Relaxed structures: R-3m CdCl2(0001) on Fm-3m CaO(100)

7 cells of CdCl2(0001) on 8 of CaO(100), with [10-10] along [011]; the film is strained by +1.9% and +0.9% in the plane and −1.2% along its normal. The learned potential PET-MAD placed the film on the substrate, for up to three pairs of terminations. DFT then relaxed up to 6 Å on each side of the interface, with the rest of the substrate held and the rest of the film rigid, and the same atoms of each slab alone.

The interface (64 Ca, 28 Cd, 56 Cl and 64 O atoms), relaxed in r2SCAN+rVV10:
212
Lattice="-6.7783 0 0 -3.3892 -13.5567 0 0 0 53.76" pbc="T T F"
Ca -8.472 -11.865 6.991
Ca -5.083 -11.865 6.991
O -6.779 -10.171 7.022
O -3.39 -10.171 7.022
Ca -8.472 -8.476 6.991
Ca -5.083 -8.476 6.991
O -6.779 -6.781 7.022
O -3.39 -6.781 7.022
Ca -5.083 -5.087 6.991
Ca -1.694 -5.087 6.991
O -6.779 -3.392 7.022
O -3.39 -3.392 7.022
Ca -5.083 -1.698 6.991
Ca -1.694 -1.698 6.991
O -3.39 -0.003 7.022
O -0.001 -0.003 7.022
O -8.474 -11.862 9.367
O -5.085 -11.862 9.367
Ca -6.778 -10.169 9.357
Ca -3.389 -10.169 9.357
O -8.474 -8.473 9.367
O -5.085 -8.473 9.367
Ca -6.778 -6.779 9.357
Ca -3.389 -6.779 9.357
O -5.085 -5.084 9.367
O -1.695 -5.084 9.367
Ca -6.778 -3.39 9.357
Ca -3.389 -3.39 9.357
O -5.085 -1.695 9.367
O -1.695 -1.695 9.367
Ca -6.778 -0.001 9.357
Ca -3.389 -0.001 9.357
Ca -8.473 -11.862 11.748
Ca -5.084 -11.862 11.748
O -6.778 -10.167 11.748
O -3.389 -10.167 11.748
Ca -8.473 -8.473 11.748
Ca -5.084 -8.473 11.748
O -6.778 -6.778 11.748
O -3.389 -6.778 11.748
Ca -5.084 -5.084 11.748
Ca -1.695 -5.084 11.748
O -6.778 -3.389 11.748
O -3.389 -3.389 11.748
Ca -5.084 -1.695 11.748
Ca -1.695 -1.695 11.748
O -3.389 0 11.748
O 0 0 11.748
O -8.473 -11.862 14.145
O -5.084 -11.862 14.145
Ca -6.778 -10.167 14.145
Ca -3.389 -10.167 14.145
O -8.473 -8.473 14.145
O -5.084 -8.473 14.145
Ca -6.778 -6.778 14.145
Ca -3.389 -6.778 14.145
O -5.084 -5.084 14.145
O -1.695 -5.084 14.145
Ca -6.778 -3.389 14.145
Ca -3.389 -3.389 14.145
O -5.084 -1.695 14.145
O -1.695 -1.695 14.145
Ca -3.389 0 14.145
Ca 0 0 14.145
Ca -8.473 -11.862 16.541
Ca -5.084 -11.862 16.541
O -6.778 -10.167 16.541
O -3.389 -10.167 16.541
Ca -8.473 -8.473 16.541
Ca -5.084 -8.473 16.541
O -6.778 -6.778 16.541
O -3.389 -6.778 16.541
Ca -5.084 -5.084 16.541
Ca -1.695 -5.084 16.541
O -6.778 -3.389 16.541
O -3.389 -3.389 16.541
Ca -5.084 -1.695 16.541
Ca -1.695 -1.695 16.541
O -3.389 0 16.541
O 0 0 16.541
O -8.473 -11.862 18.938
O -5.084 -11.862 18.938
Ca -6.778 -10.167 18.938
Ca -3.389 -10.167 18.938
O -8.473 -8.473 18.938
O -5.084 -8.473 18.938
Ca -6.778 -6.778 18.938
Ca -3.389 -6.778 18.938
O -5.084 -5.084 18.938
O -1.695 -5.084 18.938
Ca -6.778 -3.389 18.938
Ca -3.389 -3.389 18.938
O -5.084 -1.695 18.938
O -1.695 -1.695 18.938
Ca -3.389 0 18.938
Ca 0 0 18.938
Ca -8.473 -11.862 21.326
Ca -5.082 -11.862 21.327
O -6.777 -10.167 21.341
O -3.389 -10.167 21.331
Ca -8.473 -8.472 21.326
Ca -5.082 -8.472 21.327
O -6.777 -6.778 21.34
O -3.389 -6.778 21.334
Ca -5.083 -5.083 21.328
Ca -1.694 -5.083 21.328
O -6.778 -3.389 21.338
O -3.389 -3.388 21.338
Ca -5.083 -1.694 21.328
Ca -1.694 -1.695 21.328
O -3.388 0.001 21.34
O 0 0 21.334
Ca -6.777 -13.554 23.692
O -8.474 -11.86 23.663
O -5.081 -11.862 23.668
Ca -6.776 -10.167 23.69
Ca -3.388 -10.167 23.685
O -8.474 -8.474 23.663
O -5.081 -8.473 23.668
Ca -6.777 -6.781 23.692
Ca -3.388 -6.778 23.689
O -5.082 -5.082 23.669
O -1.695 -5.086 23.667
Ca -6.777 -3.391 23.693
Ca -3.388 -3.387 23.693
O -5.084 -1.692 23.667
O -1.693 -1.695 23.669
Ca -6.777 0 23.688
Cl -6.837 -12.101 26.729
Cl -3.436 -10.155 26.739
Cl -6.836 -8.209 26.729
Cl -3.438 -6.284 26.738
Cl -6.832 -4.331 26.734
Cl -3.445 -2.419 26.733
Cl -6.827 -0.466 26.737
Cd -4.592 -12.096 28.121
Cd -4.59 -8.212 28.121
Cd -4.589 -4.334 28.139
Cd -1.201 -2.416 28.138
Cd -7.971 -10.155 28.156
Cd -7.974 -6.286 28.154
Cd -4.586 -0.466 28.155
Cl -9.117 -12.085 29.548
Cl -5.714 -10.154 29.534
Cl -2.336 -8.224 29.547
Cl -5.715 -6.269 29.54
Cl -2.335 -4.357 29.547
Cl -5.723 -2.397 29.548
Cl -2.329 -0.48 29.541
Cl -4.568 -12.09 32.462
Cl -7.957 -10.154 32.462
Cl -4.568 -8.217 32.462
Cl -7.957 -6.28 32.462
Cl -4.568 -4.344 32.462
Cl -1.179 -2.407 32.462
Cl -4.568 -0.47 32.462
Cd -9.09 -12.091 33.874
Cd -5.7 -10.154 33.874
Cd -2.311 -8.217 33.874
Cd -5.7 -6.281 33.874
Cd -2.311 -4.344 33.874
Cd -5.7 -2.407 33.874
Cd -2.311 -0.471 33.874
Cl -6.832 -12.09 35.286
Cl -3.443 -10.154 35.286
Cl -6.832 -8.217 35.286
Cl -3.443 -6.28 35.286
Cl -6.832 -4.344 35.286
Cl -3.443 -2.407 35.286
Cl -6.832 -0.47 35.286
Cl -9.087 -12.09 38.182
Cl -5.698 -10.154 38.182
Cl -2.309 -8.217 38.182
Cl -5.698 -6.28 38.182
Cl -2.309 -4.344 38.182
Cl -5.698 -2.407 38.182
Cl -2.309 -0.47 38.182
Cd -6.83 -12.091 39.594
Cd -3.441 -10.154 39.594
Cd -6.83 -8.217 39.594
Cd -3.441 -6.281 39.594
Cd -6.83 -4.344 39.594
Cd -3.441 -2.407 39.594
Cd -6.83 -0.471 39.594
Cl -4.573 -12.09 41.005
Cl -7.962 -10.154 41.005
Cl -4.573 -8.217 41.005
Cl -7.962 -6.28 41.005
Cl -4.573 -4.344 41.005
Cl -1.183 -2.407 41.005
Cl -4.573 -0.47 41.005
Cl -6.819 -12.095 43.961
Cl -3.43 -10.158 43.961
Cl -6.819 -8.221 43.961
Cl -3.43 -6.284 43.961
Cl -6.819 -4.348 43.961
Cl -3.43 -2.411 43.961
Cl -6.819 -0.474 43.961
Cd -4.561 -12.095 45.369
Cd -7.95 -10.158 45.369
Cd -4.561 -8.222 45.369
Cd -7.95 -6.285 45.369
Cd -4.561 -4.348 45.369
Cd -1.172 -2.412 45.369
Cd -4.561 -0.475 45.369
Cl -9.082 -12.096 46.782
Cl -5.693 -10.159 46.782
Cl -2.304 -8.222 46.782
Cl -5.693 -6.286 46.782
Cl -2.304 -4.349 46.782
Cl -5.693 -2.412 46.782
Cl -2.304 -0.476 46.782

The strained slab of R-3m CdCl2(0001) alone (28 Cd and 56 Cl atoms), relaxed in r2SCAN+rVV10:
84
Lattice="-6.7783 0 0 -3.3892 -13.5567 0 0 0 33.6" pbc="T T F"
Cl -6.836 -12.086 6.753
Cl -3.446 -10.149 6.753
Cl -6.836 -8.213 6.753
Cl -3.446 -6.276 6.753
Cl -6.836 -4.339 6.753
Cl -3.446 -2.402 6.753
Cl -6.836 -0.466 6.753
Cd -4.575 -12.086 8.169
Cd -7.965 -10.149 8.169
Cd -4.575 -8.213 8.169
Cd -7.965 -6.276 8.169
Cd -4.575 -4.339 8.169
Cd -1.186 -2.403 8.169
Cd -4.575 -0.466 8.169
Cl -9.096 -12.087 9.578
Cl -5.707 -10.151 9.578
Cl -2.317 -8.214 9.578
Cl -5.707 -6.277 9.578
Cl -2.317 -4.341 9.578
Cl -5.707 -2.404 9.578
Cl -2.317 -0.467 9.578
Cl -4.556 -12.088 12.527
Cl -7.945 -10.151 12.527
Cl -4.556 -8.214 12.527
Cl -7.945 -6.278 12.527
Cl -4.556 -4.341 12.527
Cl -1.167 -2.404 12.527
Cl -4.556 -0.468 12.527
Cd -9.078 -12.088 13.939
Cd -5.688 -10.151 13.939
Cd -2.299 -8.215 13.939
Cd -5.688 -6.278 13.939
Cd -2.299 -4.341 13.939
Cd -5.688 -2.405 13.939
Cd -2.299 -0.468 13.939
Cl -6.82 -12.088 15.35
Cl -3.431 -10.151 15.35
Cl -6.82 -8.214 15.35
Cl -3.431 -6.278 15.35
Cl -6.82 -4.341 15.35
Cl -3.431 -2.404 15.35
Cl -6.82 -0.468 15.35
Cl -9.075 -12.088 18.246
Cl -5.686 -10.151 18.246
Cl -2.297 -8.214 18.246
Cl -5.686 -6.278 18.246
Cl -2.297 -4.341 18.246
Cl -5.686 -2.404 18.246
Cl -2.297 -0.468 18.246
Cd -6.818 -12.088 19.659
Cd -3.429 -10.151 19.659
Cd -6.818 -8.215 19.659
Cd -3.429 -6.278 19.659
Cd -6.818 -4.341 19.659
Cd -3.429 -2.405 19.659
Cd -6.818 -0.468 19.659
Cl -4.561 -12.088 21.07
Cl -7.95 -10.151 21.07
Cl -4.561 -8.214 21.07
Cl -7.95 -6.278 21.07
Cl -4.561 -4.341 21.07
Cl -1.171 -2.404 21.07
Cl -4.56 -0.468 21.07
Cl -6.807 -12.092 24.026
Cl -3.417 -10.155 24.026
Cl -6.807 -8.218 24.026
Cl -3.417 -6.282 24.026
Cl -6.807 -4.345 24.026
Cl -3.417 -2.408 24.026
Cl -6.807 -0.472 24.026
Cd -4.549 -12.092 25.434
Cd -7.938 -10.155 25.434
Cd -4.549 -8.219 25.434
Cd -7.938 -6.282 25.434
Cd -4.549 -4.345 25.434
Cd -1.16 -2.409 25.434
Cd -4.549 -0.472 25.434
Cl -9.07 -12.093 26.847
Cl -5.681 -10.156 26.847
Cl -2.291 -8.22 26.847
Cl -5.681 -6.283 26.847
Cl -2.291 -4.346 26.847
Cl -5.681 -2.409 26.847
Cl -2.291 -0.473 26.847
